Relaxed crystal structures

ScHfFe3Ir (P63mc), relaxed in PBE:
{"group": "P6_3mc", "cell": {"a": 4.901, "c": 8.413}, "sites": [["Sc", "2b", "1/3", "2/3", 0.066], ["Hf", "2b", "1/3", "2/3", 0.4331], ["Fe", "6c", 0.8274, 0.1726, 0.2488], ["Ir", "2a", 0, 0, -0.0009]]}
